Relaxed structures from a DFT study of the Σ5 (210)[001] symmetric tilt grain boundary in fcc Ag

They can include metastable forms and reference structures, such as a clean host or a free molecule. Learned potentials proposed many of the starting structures, and made any amorphous part.

One form of the boundary (Ag28), relaxed in r2SCAN:
{"group": "Cmcm", "cell": {"a": 4.105, "b": 9.179, "c": 26.506}, "sites": [["Ag", "4a", 0, 0, 0], ["Ag", "4c", 0, 0.1058, 0.25], ["Ag", "8f", 0, 0.0988, 0.6024], ["Ag", "8f", 0, 0.1955, 0.1389], ["Ag", "8f", 0, 0.1979, 0.7007], ["Ag", "8f", 0, 0.2989, 0.0346], ["Ag", "8f", 0, 0.4006, 0.5699], ["Ag", "8f", 0, 0.499, 0.678]]}

One form of the boundary (Ag138), relaxed in r2SCAN:
138
Lattice="6.1576 -4.5896 0 8.2101 9.1792 0 0 0 26.1488" pbc="T T T"
Ag 6.174 3.24 0.541
Ag 8.209 7.821 0.507
Ag 4.128 -1.39 0.608
Ag 8.201 -1.404 0.585
Ag 10.237 3.182 0.568
Ag 10.24 5.98 1.443
Ag 6.158 -3.231 1.544
Ag 8.194 1.35 1.51
Ag 4.131 1.408 1.483
Ag 6.167 5.994 1.466
Ag 4.101 4.149 2.35
Ag 2.053 -0.43 2.371
Ag 8.213 4.125 2.362
Ag 12.288 4.138 2.358
Ag 6.185 -0.473 2.465
Ag 4.112 -2.349 3.34
Ag 6.235 2.285 3.336
Ag 8.215 6.943 3.284
Ag 8.158 -2.287 3.391
Ag 10.189 2.221 3.364
Ag 4.129 0.469 4.183
Ag 10.176 5.044 4.185
Ag 6.259 5.063 4.219
Ag 6.147 -4.107 4.454
Ag 8.139 0.465 4.552
Ag 4.149 3.302 4.922
Ag 2.103 -1.316 5.008
Ag 12.249 3.256 4.977
Ag 8.234 3.285 5.228
Ag 6 -1.393 5.26
Ag 2.333 1.392 6.132
Ag 11.94 5.909 6.148
Ag 8.264 6.073 6.102
Ag 10.595 1.323 6.156
Ag 5.889 1.451 6.152
Ag 6.081 -3.199 7.562
Ag 7.407 -0.725 7.562
Ag 4.238 -0.626 7.562
Ag 8.281 1.844 7.562
Ag 3.98 3.314 7.562
Ag 12.87 3.449 7.562
Ag 10.027 4.122 7.562
Ag 6.605 4.245 7.562
Ag 9.573 8.158 7.562
Ag 10.595 1.323 8.968
Ag 2.333 1.392 8.993
Ag 5.889 1.451 8.973
Ag 11.94 5.909 8.977
Ag 8.264 6.073 9.023
Ag 6 -1.393 9.865
Ag 8.234 3.285 9.897
Ag 2.103 -1.316 10.117
Ag 12.249 3.256 10.148
Ag 4.149 3.302 10.203
Ag 8.139 0.465 10.573
Ag 6.147 -4.107 10.671
Ag 4.129 0.469 10.942
Ag 10.176 5.044 10.94
Ag 6.259 5.063 10.906
Ag 8.158 -2.287 11.734
Ag 4.112 -2.349 11.785
Ag 10.189 2.221 11.761
Ag 6.235 2.285 11.789
Ag 8.215 6.943 11.841
Ag 6.185 -0.473 12.66
Ag 2.053 -0.43 12.754
Ag 4.101 4.149 12.775
Ag 8.213 4.125 12.763
Ag 12.288 4.138 12.767
Ag 6.158 -3.231 13.581
Ag 8.194 1.35 13.615
Ag 4.131 1.408 13.642
Ag 6.167 5.994 13.659
Ag 10.24 5.98 13.682
Ag 4.128 -1.39 14.517
Ag 8.201 -1.404 14.54
Ag 6.174 3.24 14.584
Ag 10.237 3.182 14.557
Ag 8.209 7.821 14.618
Ag 10.267 0.441 15.424
Ag 2.079 0.452 15.432
Ag 6.155 0.465 15.436
Ag 12.315 5.02 15.446
Ag 8.182 5.062 15.539
Ag 6.153 -2.354 16.359
Ag 8.132 2.305 16.41
Ag 4.179 2.369 16.439
Ag 10.256 6.939 16.414
Ag 6.209 6.877 16.465
Ag 4.192 -0.454 17.26
Ag 8.109 -0.473 17.294
Ag 10.239 4.121 17.257
Ag 8.221 8.697 17.528
Ag 6.228 4.124 17.626
Ag 10.219 1.287 17.996
Ag 2.118 1.333 18.051
Ag 12.265 5.905 18.082
Ag 6.134 1.305 18.302
Ag 8.367 5.983 18.334
Ag 6.103 -1.483 19.177
Ag 2.428 -1.32 19.222
Ag 8.478 3.138 19.226
Ag 12.035 3.197 19.206
Ag 3.773 3.266 19.231
Ag 4.795 -3.569 20.637
Ag 7.763 0.344 20.637
Ag 4.341 0.467 20.637
Ag 1.498 1.141 20.637
Ag 10.388 1.276 20.637
Ag 6.087 2.746 20.637
Ag 10.129 5.216 20.637
Ag 6.961 5.315 20.637
Ag 8.287 7.788 20.637
Ag 8.478 3.138 22.047
Ag 3.773 3.266 22.043
Ag 6.103 -1.483 22.097
Ag 2.428 -1.32 22.052
Ag 12.035 3.197 22.068
Ag 8.367 5.983 22.939
Ag 6.134 1.305 22.972
Ag 2.118 1.333 23.223
Ag 12.265 5.905 23.191
Ag 10.219 1.287 23.278
Ag 6.228 4.124 23.647
Ag 8.221 8.697 23.745
Ag 4.192 -0.454 24.014
Ag 8.109 -0.473 23.98
Ag 10.239 4.121 24.017
Ag 4.179 2.369 24.835
Ag 6.209 6.877 24.809
Ag 6.153 -2.354 24.915
Ag 8.132 2.305 24.864
Ag 10.256 6.939 24.86
Ag 8.182 5.062 25.734
Ag 10.267 0.441 25.849
Ag 2.079 0.452 25.841
Ag 6.155 0.465 25.837
Ag 12.315 5.02 25.828

One form of the boundary (Ag58), relaxed in r2SCAN:
{"group": "P2_1", "cell": {"a": 5.028, "b": 27.294, "c": 7.68, "beta": 102.6}, "sites": [["Ag", "2a", 0.0027, 0.067, 0.8291], ["Ag", "2a", 0.0457, 0.5321, 0.8174], ["Ag", "2a", 0.0479, 0.1041, 0.4778], ["Ag", "2a", 0.0688, 0.7624, 0.4732], ["Ag", "2a", 0.0767, 0.2279, 0.2251], ["Ag", "2a", 0.0964, 0.5002, 0.4687], ["Ag", "2a", 0.1072, 0.1306, 0.135], ["Ag", "2a", 0.1171, 0.7918, 0.128], ["Ag", "2a", 0.1452, 0.8293, 0.7827], ["Ag", "2a", 0.146, 0.4657, 0.1185], ["Ag", "2a", 0.1543, 0.1703, 0.7799], ["Ag", "2a", 0.1949, 0.8647, 0.4252], ["Ag", "2a", 0.1996, 0.4319, 0.7685], ["Ag", "2a", 0.2461, 0.4001, 0.42], ["Ag", "2a", 0.2533, 0.8969, 0.0819], ["Ag", "2a", 0.2793, 0.6916, 0.0706], ["Ag", "2a", 0.2929, 0.3652, 0.062], ["Ag", "2a", 0.3027, 0.9306, 0.7316], ["Ag", "2a", 0.3445, 0.3285, 0.7186], ["Ag", "2a", 0.3512, 0.9653, 0.3808], ["Ag", "2a", 0.3806, 0.6769, 0.7079], ["Ag", "2a", 0.4006, 0.6307, 0.3725], ["Ag", "2a", 0.4016, 0.9984, 0.031], ["Ag", "2a", 0.4083, 0.3043, 0.3661], ["Ag", "2a", 0.4267, 0.2646, 0.0238], ["Ag", "2a", 0.4491, 0.0319, 0.6803], ["Ag", "2a", 0.4509, 0.5982, 0.0146], ["Ag", "2a", 0.4581, 0.2286, 0.6018], ["Ag", "2a", 0.4943, 0.5668, 0.6678]]}

One form of the boundary (Ag28), relaxed in r2SCAN:
{"group": "Cmcm", "cell": {"a": 4.105, "b": 9.179, "c": 26.499}, "sites": [["Ag", "4a", 0, 0, 0], ["Ag", "4c", 0, 0.1055, 0.75], ["Ag", "8f", 0, 0.0988, 0.1024], ["Ag", "8f", 0, 0.1955, 0.6388], ["Ag", "8f", 0, 0.1982, 0.2007], ["Ag", "8f", 0, 0.2989, 0.5345], ["Ag", "8f", 0, 0.4006, 0.0699], ["Ag", "8f", 0, 0.4991, 0.1779]]}

One form of the boundary (Ag144), relaxed in r2SCAN:
144
Lattice="6.1576 4.5896 0 -8.2101 9.1792 0 0 0 27.1253" pbc="T T T"
Ag 1.005 0.954 0.84
Ag -1.077 5.547 0.803
Ag 3.042 5.541 0.796
Ag -3.109 10.15 0.828
Ag 0.992 10.141 0.76
Ag -3.09 3.685 1.677
Ag -1.096 8.265 1.717
Ag 0.96 3.695 1.763
Ag -5.166 8.33 1.794
Ag -3.077 12.874 1.752
Ag -1.03 1.904 2.66
Ag 0.982 6.377 2.739
Ag -3.215 6.512 2.677
Ag -0.965 11.065 2.672
Ag -5.194 11.057 2.788
Ag 1.004 9.055 3.37
Ag 3.041 4.583 3.468
Ag -1.16 4.742 3.543
Ag -3.101 9.282 3.54
Ag -7.18 9.244 3.586
Ag -1.205 7.487 4.537
Ag 3.139 7.456 4.483
Ag -2.994 11.963 4.482
Ag 0.86 3.135 4.675
Ag -5.089 7.926 5.099
Ag 4.968 5.38 5.251
Ag -3.51 5.479 5.283
Ag -0.536 10.105 5.304
Ag 2.203 5.406 5.976
Ag -0.696 5.432 6.234
Ag -6.8 10.091 6.207
Ag -3.222 9.941 6.252
Ag 1 7.891 6.532
Ag 3.235 2.931 6.824
Ag -0.957 2.789 7.034
Ag -1.166 12.061 7.037
Ag -2.891 7.352 7.094
Ag -2.987 4.592 7.915
Ag 5.129 4.676 7.985
Ag -1.003 9.253 7.975
Ag -5.079 9.06 8.061
Ag 1.041 4.425 8.163
Ag 3.005 6.42 8.688
Ag -5.079 6.371 8.769
Ag 1.114 1.754 8.903
Ag -0.9 6.43 8.872
Ag -3.103 11.027 8.884
Ag 1.083 8.252 9.698
Ag -1.046 3.601 9.81
Ag 3.14 3.652 9.809
Ag -7.17 8.211 9.817
Ag -3.01 8.232 9.819
Ag -3.035 5.49 10.683
Ag 1.073 5.491 10.748
Ag 5.147 5.484 10.722
Ag -0.978 10.076 10.705
Ag -5.09 10.064 10.764
Ag 1.061 2.724 11.633
Ag -5.086 7.307 11.603
Ag -0.968 7.315 11.622
Ag 3.093 7.303 11.579
Ag -3.051 11.903 11.653
Ag -0.994 4.559 12.536
Ag 1.072 9.145 12.505
Ag 3.112 4.552 12.57
Ag -7.158 9.154 12.563
Ag -3.033 9.151 12.559
Ag -0.993 10.991 13.448
Ag -1.01 1.804 13.468
Ag -3.036 6.402 13.471
Ag 1.08 6.386 13.476
Ag -5.099 10.984 13.52
Ag -3.045 3.628 14.322
Ag 1.056 3.619 14.391
Ag -5.095 8.228 14.359
Ag -0.975 8.222 14.366
Ag -3.058 12.815 14.402
Ag 1.037 10.083 15.24
Ag 1.025 0.894 15.315
Ag -0.957 5.504 15.28
Ag -3.013 10.074 15.326
Ag 3.113 5.439 15.356
Ag -1.087 2.704 16.235
Ag 1.163 7.257 16.239
Ag -1.022 11.865 16.222
Ag -3.034 7.392 16.302
Ag 3.141 2.712 16.351
Ag -3.057 4.713 16.932
Ag -5.093 9.186 17.031
Ag 1.048 4.486 17.102
Ag 5.128 4.525 17.149
Ag -0.893 9.026 17.106
Ag 0.941 1.806 18.045
Ag -5.192 6.313 18.046
Ag -0.847 6.282 18.099
Ag -2.913 10.633 18.238
Ag 3.036 5.843 18.662
Ag 1.457 8.29 18.846
Ag -7.021 8.389 18.814
Ag -1.516 3.663 18.867
Ag -4.256 8.363 19.539
Ag 4.747 3.678 19.77
Ag 1.169 3.827 19.815
Ag -1.356 8.337 19.797
Ag -3.053 5.878 20.095
Ag -5.288 10.838 20.386
Ag -0.887 1.708 20.599
Ag -1.095 10.98 20.597
Ag 0.838 6.417 20.657
Ag -1.049 4.516 21.538
Ag -7.182 9.093 21.547
Ag 0.935 9.177 21.478
Ag 3.027 4.708 21.624
Ag -3.093 9.344 21.726
Ag -5.058 7.348 22.251
Ag 3.026 7.398 22.331
Ag 1.051 2.742 22.447
Ag -1.153 7.339 22.434
Ag -3.167 12.015 22.466
Ag -3.136 5.516 23.261
Ag 0.958 5.536 23.381
Ag 5.118 5.558 23.379
Ag -5.193 10.117 23.372
Ag -1.006 10.168 23.373
Ag 0.983 8.279 24.246
Ag -1.074 3.693 24.268
Ag 3.038 3.705 24.327
Ag -7.199 8.285 24.285
Ag -3.126 8.278 24.311
Ag -5.146 6.466 25.142
Ag 0.999 1.866 25.215
Ag -1.084 6.454 25.184
Ag 3.033 6.462 25.165
Ag -3.114 11.045 25.196
Ag -3.124 4.624 26.068
Ag 0.98 4.618 26.122
Ag 5.105 4.614 26.125
Ag -5.164 9.216 26.133
Ag -1.058 9.21 26.099
Ag -1.06 2.778 27.01
Ag -3.132 7.383 27.039
Ag 0.983 7.367 27.033
Ag -1.043 11.965 27.03
Ag 3.046 2.785 27.083

The boundary's supercell (Ag116), relaxed in r2SCAN:
116
Lattice="8.2101 0 0 0 9.1792 0 0 0 27.2499" pbc="T T T"
Ag 5.14 2.754 0.208
Ag 1.015 2.762 0.262
Ag 3.077 7.342 0.262
Ag 7.183 7.343 0.28
Ag 1.025 5.525 1.101
Ag 3.066 0.914 1.178
Ag 7.193 0.916 1.163
Ag 5.129 5.533 1.158
Ag 3.123 3.674 2.032
Ag 7.138 3.68 2.04
Ag 1.025 8.238 2.14
Ag 5.13 8.253 2.116
Ag 5.135 1.863 2.96
Ag 1.02 1.78 3.069
Ag 3.023 6.446 3.052
Ag 7.236 6.44 3.069
Ag 1.03 4.459 3.692
Ag 3.052 0.007 3.909
Ag 7.209 0.001 3.904
Ag 5.122 4.683 3.928
Ag 3.167 2.865 4.833
Ag 7.089 2.879 4.841
Ag 5.124 7.367 4.853
Ag 1.031 7.854 5.371
Ag 5.138 0.823 5.571
Ag 2.552 5.468 5.684
Ag 7.74 5.47 5.702
Ag 2.548 0.878 6.586
Ag 7.739 0.88 6.57
Ag 5.141 5.411 6.701
Ag 1.031 3.265 6.896
Ag 5.134 2.775 7.421
Ag 3.17 7.454 7.436
Ag 7.094 7.466 7.432
Ag 5.126 0.089 8.343
Ag 3.055 4.59 8.36
Ag 7.212 4.588 8.369
Ag 1.032 9.043 8.579
Ag 3.027 1.85 9.218
Ag 7.24 1.845 9.205
Ag 1.024 6.364 9.202
Ag 5.137 6.447 9.312
Ag 1.029 3.642 10.131
Ag 5.132 3.657 10.157
Ag 3.125 8.257 10.239
Ag 7.142 8.262 10.233
Ag 5.132 0.936 11.113
Ag 3.069 5.496 11.093
Ag 7.196 5.498 11.11
Ag 1.028 0.929 11.17
Ag 3.08 2.745 12.01
Ag 7.185 2.745 11.992
Ag 1.019 7.344 12.01
Ag 5.142 7.335 12.064
Ag 1.035 4.572 12.92
Ag 5.125 4.577 12.915
Ag 3.088 0.005 12.981
Ag 7.179 0.01 12.977
Ag 3.07 6.425 13.833
Ag 1.027 1.837 13.905
Ag 5.133 1.837 13.887
Ag 7.195 6.418 13.887
Ag 7.185 3.654 14.726
Ag 3.082 3.646 14.783
Ag 1.017 8.263 14.787
Ag 5.144 8.265 14.803
Ag 3.08 0.927 15.741
Ag 1.072 5.499 15.665
Ag 5.088 5.506 15.657
Ag 7.185 0.941 15.765
Ag 3.075 7.316 16.585
Ag 0.974 2.739 16.694
Ag 5.187 2.733 16.677
Ag 7.191 7.399 16.694
Ag 7.181 4.721 17.316
Ag 1.001 9.178 17.529
Ag 5.158 9.172 17.534
Ag 3.089 4.496 17.553
Ag 3.086 1.812 18.478
Ag 1.121 6.3 18.466
Ag 5.043 6.314 18.458
Ag 7.179 1.325 18.996
Ag 3.072 8.356 19.196
Ag 0.47 3.709 19.327
Ag 5.658 3.711 19.309
Ag 0.471 8.299 20.195
Ag 5.662 8.301 20.211
Ag 3.069 3.768 20.326
Ag 7.179 5.914 20.521
Ag 3.076 6.404 21.046
Ag 1.117 1.713 21.057
Ag 5.04 1.725 21.061
Ag 0.998 4.592 21.994
Ag 5.155 4.589 21.985
Ag 3.084 9.09 21.968
Ag 7.178 0.136 22.204
Ag 7.186 2.815 22.827
Ag 0.97 7.334 22.83
Ag 5.183 7.329 22.843
Ag 3.073 2.732 22.937
Ag 3.078 5.522 23.782
Ag 7.181 5.537 23.756
Ag 1.069 0.918 23.858
Ag 5.085 0.922 23.864
Ag 1.014 3.681 24.735
Ag 5.141 3.683 24.718
Ag 3.078 8.243 24.738
Ag 7.182 8.25 24.795
Ag 7.191 1.836 25.635
Ag 1.025 6.434 25.617
Ag 5.13 6.434 25.634
Ag 3.068 1.844 25.689
Ag 3.085 4.602 26.54
Ag 7.175 4.607 26.545
Ag 1.032 9.17 26.602
Ag 5.122 9.174 26.606

The boundary's supercell (Ag114), relaxed in r2SCAN:
114
Lattice="8.2101 0 0 0 9.1792 0 0 0 27.2499" pbc="T T T"
Ag 1.012 2.703 0.2
Ag 5.138 2.708 0.184
Ag 3.075 7.29 0.24
Ag 7.179 7.283 0.255
Ag 1.022 5.472 1.113
Ag 5.127 5.472 1.113
Ag 3.059 0.862 1.17
Ag 7.195 0.86 1.161
Ag 3.069 3.652 2.009
Ag 7.185 3.655 2.013
Ag 1.017 8.194 2.136
Ag 5.13 8.188 2.134
Ag 5.128 1.794 2.921
Ag 1.021 1.777 3.037
Ag 3.056 6.405 3.034
Ag 7.199 6.408 3.046
Ag 1.022 4.558 3.884
Ag 5.126 4.606 3.881
Ag 3.048 9.088 3.929
Ag 7.202 9.098 3.952
Ag 3.126 2.784 4.725
Ag 7.127 2.773 4.721
Ag 5.132 7.277 5.095
Ag 1.02 7.479 5.236
Ag 5.098 0.872 5.612
Ag 3.031 5.386 5.667
Ag 7.222 5.37 5.673
Ag 2.406 0.871 6.48
Ag 7.748 0.892 6.546
Ag 1.022 3.41 6.765
Ag 5.14 3.385 6.884
Ag 3.139 7.519 7.368
Ag 7.136 7.497 7.374
Ag 5.145 0.179 8.288
Ag 3.077 4.696 8.314
Ag 7.194 4.693 8.327
Ag 1.025 9.132 8.599
Ag 3.062 1.942 9.064
Ag 7.207 1.95 9.114
Ag 1.032 6.436 9.166
Ag 5.134 6.493 9.15
Ag 5.128 3.701 10.029
Ag 1.037 3.698 10.063
Ag 3.154 8.329 10.18
Ag 7.115 8.325 10.182
Ag 3.092 5.566 11.04
Ag 7.178 5.565 11.045
Ag 1.035 1.012 11.145
Ag 5.13 1.012 11.063
Ag 3.091 2.811 11.939
Ag 7.18 2.814 11.942
Ag 1.028 7.413 11.964
Ag 5.136 7.394 12.018
Ag 7.181 0.071 12.941
Ag 1.031 4.628 12.863
Ag 5.135 4.622 12.868
Ag 3.09 0.064 12.955
Ag 3.072 6.471 13.809
Ag 7.198 6.476 13.824
Ag 1.031 1.897 13.88
Ag 5.135 1.889 13.865
Ag 3.083 3.707 14.738
Ag 7.188 3.707 14.738
Ag 1.016 8.319 14.786
Ag 5.151 8.318 14.795
Ag 1.025 5.524 15.638
Ag 5.141 5.527 15.634
Ag 3.08 0.991 15.759
Ag 7.193 0.985 15.761
Ag 3.083 7.385 16.546
Ag 1.011 2.771 16.671
Ag 5.155 2.774 16.659
Ag 7.189 7.402 16.662
Ag 3.084 4.573 17.506
Ag 7.188 4.622 17.509
Ag 1.008 0.082 17.577
Ag 5.162 0.091 17.554
Ag 1.083 6.407 18.346
Ag 5.085 6.396 18.35
Ag 3.078 1.903 18.72
Ag 7.19 1.7 18.861
Ag 3.112 8.307 19.237
Ag 0.988 3.809 19.298
Ag 5.18 3.793 19.292
Ag 5.804 8.308 20.105
Ag 0.462 8.287 20.171
Ag 7.188 5.769 20.39
Ag 3.071 5.795 20.509
Ag 1.074 1.683 20.999
Ag 5.071 1.66 20.993
Ag 5.133 4.483 21.939
Ag 3.065 9 21.913
Ag 1.016 4.486 21.951
Ag 7.185 0.047 22.224
Ag 1.003 7.229 22.739
Ag 5.148 7.237 22.689
Ag 3.077 2.686 22.775
Ag 7.178 2.743 22.791
Ag 3.082 5.478 23.654
Ag 7.173 5.482 23.688
Ag 1.095 0.854 23.807
Ag 5.056 0.85 23.805
Ag 1.032 3.615 24.669
Ag 5.118 3.613 24.665
Ag 3.08 8.167 24.688
Ag 7.175 8.167 24.77
Ag 3.074 1.785 25.643
Ag 7.182 1.767 25.589
Ag 1.03 6.365 25.567
Ag 5.119 6.368 25.564
Ag 3.076 4.558 26.493
Ag 7.179 4.551 26.488
Ag 1.03 9.108 26.566
Ag 5.12 9.115 26.58

The boundary's supercell (Ag118), relaxed in r2SCAN:
118
Lattice="8.2101 0 0 0 9.1792 0 0 0 27.2499" pbc="T T T"
Ag 3.088 7.685 0.142
Ag 5.137 3.094 0.162
Ag 7.177 7.689 0.157
Ag 1.025 3.063 0.275
Ag 1.024 5.812 1.072
Ag 5.137 5.768 1.119
Ag 3.009 1.201 1.157
Ag 7.258 1.201 1.155
Ag 3.049 3.934 2.098
Ag 7.216 3.939 2.098
Ag 1.03 8.553 2.087
Ag 5.13 8.557 2.063
Ag 5.134 2.11 2.687
Ag 3.093 6.773 2.724
Ag 7.172 6.782 2.734
Ag 1.029 2.112 3.133
Ag 5.127 4.643 3.847
Ag 1.029 4.918 3.775
Ag 3.049 0.227 3.869
Ag 7.214 0.231 3.867
Ag 5.128 1.544 5.224
Ag 2.806 3.105 5.234
Ag 7.458 3.097 5.226
Ag 3.132 5.967 5.205
Ag 7.128 5.954 5.205
Ag 1.021 7.879 5.338
Ag 5.135 7.902 5.444
Ag 2.975 0.481 6.612
Ag 7.284 0.481 6.613
Ag 5.128 4.946 6.718
Ag 1.027 5.061 6.686
Ag 1.023 2.347 7.41
Ag 3.082 7.004 7.644
Ag 7.178 7.01 7.635
Ag 5.132 2.366 7.709
Ag 3.048 4.169 8.396
Ag 7.21 4.176 8.404
Ag 1.028 8.77 8.414
Ag 5.126 8.8 8.364
Ag 3.032 1.441 9.312
Ag 7.229 1.439 9.311
Ag 1.02 6.044 9.363
Ag 5.135 6.039 9.35
Ag 1.024 3.297 10.211
Ag 5.131 3.329 10.277
Ag 3.089 7.901 10.281
Ag 7.17 7.908 10.265
Ag 1.034 0.542 11.133
Ag 5.121 0.567 11.091
Ag 3.073 5.147 11.122
Ag 7.185 5.158 11.154
Ag 3.07 2.414 12.023
Ag 7.19 2.41 12.008
Ag 1.009 7.006 12.068
Ag 5.145 7.006 12.068
Ag 1.021 4.263 12.942
Ag 7.174 8.866 12.937
Ag 5.133 4.272 12.962
Ag 3.085 8.83 12.976
Ag 1.033 1.49 13.782
Ag 5.122 1.494 13.767
Ag 3.074 6.086 13.787
Ag 7.185 6.117 13.9
Ag 3.073 3.411 14.744
Ag 7.186 3.368 14.697
Ag 0.952 7.978 14.78
Ag 5.201 7.978 14.782
Ag 3.081 0.622 15.688
Ag 7.18 0.626 15.712
Ag 0.994 5.24 15.723
Ag 5.162 5.246 15.723
Ag 5.117 2.406 16.349
Ag 3.076 7.069 16.312
Ag 1.038 2.397 16.359
Ag 7.182 7.067 16.758
Ag 7.181 4.261 17.4
Ag 3.083 4.536 17.472
Ag 0.996 8.948 17.492
Ag 5.161 8.952 17.494
Ag 1.082 3.225 18.83
Ag 5.078 3.213 18.83
Ag 3.082 7.635 18.849
Ag 0.752 6.082 18.851
Ag 5.405 6.075 18.859
Ag 7.189 1.3 18.963
Ag 3.075 1.277 19.069
Ag 0.926 8.698 20.237
Ag 5.235 8.699 20.237
Ag 7.184 4.118 20.311
Ag 3.082 4.233 20.343
Ag 7.187 6.832 21.035
Ag 1.032 2.17 21.26
Ag 5.128 2.176 21.269
Ag 3.078 6.813 21.334
Ag 3.085 0.379 21.988
Ag 7.182 0.409 22.039
Ag 1 5.004 22.029
Ag 5.162 5.01 22.021
Ag 0.981 7.74 22.936
Ag 5.178 7.739 22.937
Ag 3.076 3.14 22.975
Ag 7.191 3.135 22.988
Ag 7.186 5.883 23.836
Ag 1.04 1.271 23.89
Ag 5.121 1.278 23.906
Ag 3.079 5.85 23.902
Ag 5.137 4.032 24.747
Ag 3.089 8.612 24.715
Ag 1.025 4.021 24.779
Ag 7.176 8.637 24.758
Ag 1.02 6.769 25.633
Ag 5.14 6.765 25.648
Ag 3.065 2.173 25.693
Ag 7.202 2.173 25.693
Ag 1.036 0.313 26.562
Ag 5.125 0.349 26.601
Ag 3.077 4.907 26.587
Ag 7.189 4.916 26.567

The cleaved cell (Ag116), relaxed in r2SCAN:
116
Lattice="8.2101 0 0 0 9.1792 0 0 0 40.2499" pbc="T T F"
Ag 3.088 0.947 7.077
Ag 7.179 0.944 7.07
Ag 5.136 5.532 7.091
Ag 5.134 2.782 7.832
Ag 1.027 2.727 7.879
Ag 3.096 7.357 7.878
Ag 7.172 7.356 7.867
Ag 5.134 0.007 8.733
Ag 3.03 4.585 8.683
Ag 7.236 4.587 8.687
Ag 1.028 9.142 8.712
Ag 1.025 6.417 9.612
Ag 3.086 1.871 9.699
Ag 7.18 1.867 9.692
Ag 5.138 6.443 9.695
Ag 1.027 3.701 10.571
Ag 5.133 3.694 10.588
Ag 3.067 8.281 10.598
Ag 7.199 8.284 10.593
Ag 1.029 0.931 11.512
Ag 5.131 0.926 11.513
Ag 3.072 5.517 11.476
Ag 7.193 5.517 11.496
Ag 3.076 2.762 12.423
Ag 7.187 2.759 12.407
Ag 1.019 7.352 12.412
Ag 5.14 7.354 12.406
Ag 7.185 0.019 13.349
Ag 1.033 4.594 13.314
Ag 5.125 4.603 13.316
Ag 3.079 0.017 13.35
Ag 3.077 6.442 14.209
Ag 1.028 1.846 14.275
Ag 5.13 1.847 14.267
Ag 7.186 6.434 14.263
Ag 7.183 3.665 15.103
Ag 5.14 8.271 15.148
Ag 3.079 3.658 15.158
Ag 1.017 8.274 15.152
Ag 1.07 5.513 16.032
Ag 5.086 5.516 16.033
Ag 3.079 0.937 16.098
Ag 7.181 0.948 16.12
Ag 3.077 7.334 16.952
Ag 5.186 2.748 17.053
Ag 0.969 2.751 17.054
Ag 7.182 7.412 17.054
Ag 7.182 4.736 17.689
Ag 0.996 0.007 17.894
Ag 5.155 0.001 17.887
Ag 3.078 4.506 17.915
Ag 3.078 1.824 18.838
Ag 1.123 6.32 18.829
Ag 5.03 6.319 18.832
Ag 7.179 1.344 19.361
Ag 3.076 8.377 19.571
Ag 0.474 3.728 19.696
Ag 5.678 3.731 19.697
Ag 0.474 8.318 20.554
Ag 5.678 8.321 20.553
Ag 3.076 3.787 20.679
Ag 7.179 5.934 20.889
Ag 1.123 1.731 21.421
Ag 5.03 1.729 21.418
Ag 3.078 6.414 21.411
Ag 3.078 9.095 22.335
Ag 0.996 4.596 22.356
Ag 5.155 4.59 22.363
Ag 7.182 0.146 22.561
Ag 7.182 2.822 23.196
Ag 0.969 7.341 23.196
Ag 5.186 7.338 23.197
Ag 3.077 2.744 23.298
Ag 7.181 5.537 24.13
Ag 1.07 0.924 24.218
Ag 5.086 0.926 24.217
Ag 3.079 5.526 24.152
Ag 1.017 3.684 25.098
Ag 5.14 3.682 25.102
Ag 3.079 8.247 25.092
Ag 7.183 8.255 25.147
Ag 7.186 1.844 25.987
Ag 3.077 1.853 26.04
Ag 1.028 6.436 25.975
Ag 5.13 6.437 25.983
Ag 1.033 0.004 26.936
Ag 5.125 0.013 26.934
Ag 3.079 4.607 26.9
Ag 7.185 4.609 26.901
Ag 1.019 2.763 27.837
Ag 5.14 2.765 27.844
Ag 7.187 7.349 27.843
Ag 3.076 7.352 27.827
Ag 1.029 5.52 28.738
Ag 5.131 5.515 28.737
Ag 3.072 0.927 28.774
Ag 7.193 0.928 28.754
Ag 3.067 3.691 29.652
Ag 7.199 3.695 29.657
Ag 1.027 8.29 29.679
Ag 5.133 8.284 29.662
Ag 1.025 1.828 30.638
Ag 5.138 1.853 30.555
Ag 3.086 6.461 30.551
Ag 7.18 6.456 30.558
Ag 1.028 4.552 31.538
Ag 5.134 4.596 31.517
Ag 3.03 9.175 31.567
Ag 7.236 9.177 31.563
Ag 3.096 2.768 32.372
Ag 7.172 2.766 32.382
Ag 1.027 7.317 32.371
Ag 5.134 7.372 32.418
Ag 5.136 0.943 33.159
Ag 3.088 5.536 33.173
Ag 7.179 5.534 33.18
